Relaxed point defects in Ca3SiO (Pnma)

Each is one defect in a periodic cell, named by the atoms that it adds and removes. Nearby atoms may have rearranged, and its site needn't be the most stable one. Unless it was free, the lattice is the bulk crystal's, which may come from another functional.

Ag in place of one Ca atom (AgCa47O16Si16, charge -1), relaxed in r2SCAN:
80
Lattice="-13.2755 0 0 -6.6377 9.3962 6.6563 -6.6377 9.3962 -6.6563" pbc="T T T"
O -19.897 9.408 -6.636
Ca -15.015 9.305 -5.066
Ca -8.34 9.303 -5.032
Ca -18.32 9.084 -4.93
Ca -11.677 9.288 -4.936
Ca -16.858 11.818 -3.683
Ca -9.941 11.739 -3.505
Si -13.309 7.049 -3.396
Si -13.213 11.718 -3.354
Si -6.674 7.018 -3.301
O -16.619 9.409 -3.347
O -9.97 9.377 -3.324
O -9.944 14.077 -3.321
Ca -9.983 7.025 -3.213
Si -19.976 11.645 -3.246
O -16.498 14.071 -3.246
Ca -16.47 7.034 -3.085
Ca -8.175 4.567 -1.791
Ca -14.916 9.716 -1.753
Ca -18.288 14.031 -1.806
Ca -14.859 4.355 -1.738
Ca -8.281 9.47 -1.685
Ca -14.867 13.747 -1.736
Ca -21.567 13.947 -1.67
Ca -4.886 4.579 -1.571
Ca -18.216 9.49 -1.622
Ca -11.59 9.508 -1.625
Ca -11.564 13.96 -1.598
Ca -11.461 4.618 -1.407
Ca -13.489 7.028 -0.378
Ca -13.383 16.428 -0.252
Si -9.864 2.256 -0.089
O -13.351 4.68 -0.103
Ca -6.638 7.02 -0.124
Si -9.921 7.059 -0.07
Ca -19.907 16.422 -0.104
Si -3.32 2.327 0.016
O -6.65 4.68 0
Si -16.632 7.032 0.015
O -13.297 9.377 -0.016
O -6.645 9.369 0.009
Si -16.599 11.727 0.026
Si -9.956 11.717 0
O -19.922 14.076 -0.01
O -13.279 14.072 0.01
Si -23.253 16.407 -0.002
O -19.909 18.775 -0.002
Ca -19.88 11.73 0.114
Si -16.613 16.447 0.054
Ca -6.649 2.342 0.16
Ca -13.184 11.724 0.27
Ca -13.05 2.421 0.368
Ca -8.532 4.794 1.531
Ca -15.021 9.269 1.575
Ca -8.327 9.297 1.649
Ca -21.64 14.169 1.61
Ca -15.037 14.184 1.567
Ca -14.802 4.823 1.68
Ca -5.039 4.785 1.732
Ag -11.643 6.13 1.681
Ca -11.677 9.157 1.724
Ca -18.309 9.269 1.721
Ca -18.329 14.154 1.731
Ca -11.698 14.32 1.744
Ca -10.085 11.722 3.089
Ca -16.624 11.733 3.207
Si -6.616 7.037 3.326
O -16.591 9.373 3.323
O -9.943 9.373 3.347
Si -19.883 11.712 3.27
Si -13.246 11.72 3.333
O -16.597 14.077 3.339
O -9.965 14.073 3.328
Si -13.347 7.046 3.419
Ca -16.599 7.022 3.477
Ca -9.717 7.021 3.673
Ca -14.849 9.489 4.907
Ca -8.218 9.708 4.977
Ca -18.188 9.492 5.064
Ca -11.539 9.472 5.067

Ag in place of one Ca atom (AgCa47O16Si16, charge +1), loosely relaxed in r2SCAN:
80
Lattice="-13.2755 0 0 -6.6377 9.3962 6.6563 -6.6377 9.3962 -6.6563" pbc="T T T"
Ca -15.275 9.473 -5.278
Ca -8.513 9.47 -5.158
Ca -11.866 9.377 -4.853
Ca -18.514 9.071 -4.785
Ca -16.967 11.843 -3.799
O -10.005 4.756 -3.361
Ca -10.01 7.107 -3.359
Si -13.301 11.812 -3.386
Ca -10.034 11.78 -3.412
O -3.363 4.728 -3.344
Si -13.323 7.046 -3.341
Si -6.739 6.999 -3.282
O -16.67 9.44 -3.338
O -10.039 9.434 -3.343
O -16.596 14.093 -3.293
Si -20.054 11.687 -3.243
Ca -16.446 7.107 -3.127
Ca -18.484 14.091 -1.983
Ca -14.902 9.821 -1.884
Ca -8.242 9.437 -1.794
Ca -11.795 14.112 -1.774
Ca -8.346 4.743 -1.685
Ca -5.09 4.721 -1.744
Ca -11.627 4.79 -1.716
Ca -15.107 4.408 -1.645
Ca -11.565 9.497 -1.564
Ca -15.102 13.822 -1.636
Ca -18.17 9.51 -1.529
Ca -21.788 14.071 -1.519
Si -9.72 2.382 -0.301
Ca -13.604 7.23 -0.329
Ca -13.507 16.497 -0.263
Si -10.022 7.076 -0.051
Ca -19.956 16.471 -0.082
O -0.062 0.05 0.013
Si -3.374 2.4 0.005
O -6.695 4.741 -0.026
Si -16.634 7.009 0.013
Ca -6.645 7.083 -0.047
O -6.702 9.418 0.014
O -13.362 9.478 -0.041
Ca -19.967 11.782 0.025
Si -16.677 11.759 0.006
Si -10.017 11.754 -0.011
O -19.981 14.125 -0.039
O -13.334 14.137 -0.021
Si -23.273 16.451 -0.012
Si -16.658 16.465 0.015
Ca -6.637 2.386 0.068
Ca -13.199 11.801 0.202
Ca -12.897 2.361 0.394
O -10.823 1.395 0.763
Ag -11.817 5.938 1.47
Ca -15.181 9.435 1.468
Ca -8.48 9.382 1.549
Ca -18.208 14.162 1.505
Ca -8.452 4.817 1.631
Ca -4.991 4.771 1.595
Ca -11.607 14.388 1.581
Ca -21.521 14.171 1.747
Ca -14.92 14.189 1.689
Ca -14.847 4.761 1.839
Ca -11.808 9.223 1.78
Ca -18.483 9.411 1.859
Ca -10.19 11.774 3.086
Ca -16.673 11.787 3.212
O -3.37 4.735 3.33
Si -13.383 7.056 3.294
Si -6.694 7.086 3.288
O -16.641 9.426 3.305
O -10.001 9.435 3.325
Si -13.319 11.793 3.329
Si -19.906 11.858 3.339
Ca -16.671 7.098 3.378
Ca -9.832 7.057 3.555
Ca -14.74 9.491 4.737
Ca -8.151 9.754 4.862
Ca -11.454 9.473 5.165
Ca -18.028 9.513 5.277
O -13.309 9.408 6.621

Ag in place of one Ca atom (AgCa47O16Si16, atomic moments summing to 0.3 μB), relaxed in r2SCAN:
80
Lattice="-13.2755 0 0 -6.6377 9.3962 6.6563 -6.6377 9.3962 -6.6563" pbc="T T T"
Ca -15.284 9.464 -5.285
Ca -8.527 9.443 -5.176
Ca -18.524 9.07 -4.78
Ca -11.884 9.359 -4.833
Ca -16.987 11.851 -3.821
O -10 4.752 -3.362
Si -13.28 11.831 -3.397
Ca -10.04 11.779 -3.424
O -3.365 4.732 -3.347
Si -6.747 7.002 -3.269
Si -13.322 7.066 -3.341
Ca -9.999 7.103 -3.345
O -10.037 9.434 -3.345
O -16.671 9.452 -3.342
Si -20.063 11.701 -3.267
O -16.595 14.095 -3.286
Ca -16.441 7.11 -3.131
Ca -18.485 14.078 -1.974
Ca -14.882 9.829 -1.902
Ca -8.236 9.454 -1.804
Ca -11.793 14.088 -1.777
Ca -8.344 4.72 -1.682
Ca -5.088 4.715 -1.749
Ca -11.617 4.788 -1.705
Ca -15.111 4.393 -1.642
Ca -15.097 13.79 -1.631
Ca -18.148 9.526 -1.514
Ca -11.546 9.486 -1.543
Ca -21.789 14.051 -1.516
Si -9.754 2.421 -0.274
Ca -13.625 7.21 -0.337
Ca -13.511 16.485 -0.269
Si -9.989 7.085 -0.09
Ca -6.66 7.089 -0.063
Ca -19.974 16.473 -0.092
O -0.069 0.029 0.004
Si -3.368 2.399 0.014
O -6.694 4.743 -0.024
Si -16.66 7.026 -0.002
O -6.702 9.43 0.01
O -13.361 9.465 -0.039
Ca -19.958 11.783 0.044
Si -16.674 11.768 0.033
Si -10.015 11.779 0.001
O -19.979 14.125 -0.033
O -13.334 14.134 -0.025
Si -23.276 16.461 -0.023
Si -16.664 16.474 0.019
Ca -6.632 2.392 0.078
Ca -13.181 11.794 0.211
Ca -12.93 2.327 0.354
O -10.826 1.372 0.743
Ca -15.199 9.411 1.447
Ag -11.757 6.016 1.517
Ca -8.511 9.357 1.519
Ca -18.207 14.176 1.509
Ca -8.444 4.835 1.636
Ca -4.976 4.796 1.586
Ca -11.599 14.387 1.571
Ca -14.916 14.187 1.688
Ca -11.829 9.191 1.796
Ca -21.517 14.173 1.758
Ca -14.818 4.764 1.857
Ca -18.496 9.388 1.866
Ca -10.194 11.77 3.087
Ca -16.685 11.785 3.211
O -3.368 4.735 3.325
Si -13.391 7.067 3.339
Si -6.692 7.09 3.297
O -16.641 9.428 3.307
O -10.008 9.426 3.32
Si -13.313 11.811 3.307
Si -19.899 11.861 3.341
Ca -16.651 7.094 3.389
Ca -9.819 7.054 3.589
Ca -14.732 9.515 4.72
Ca -8.149 9.737 4.838
Ca -11.457 9.476 5.169
Ca -18.032 9.507 5.275
O -13.318 9.422 6.624
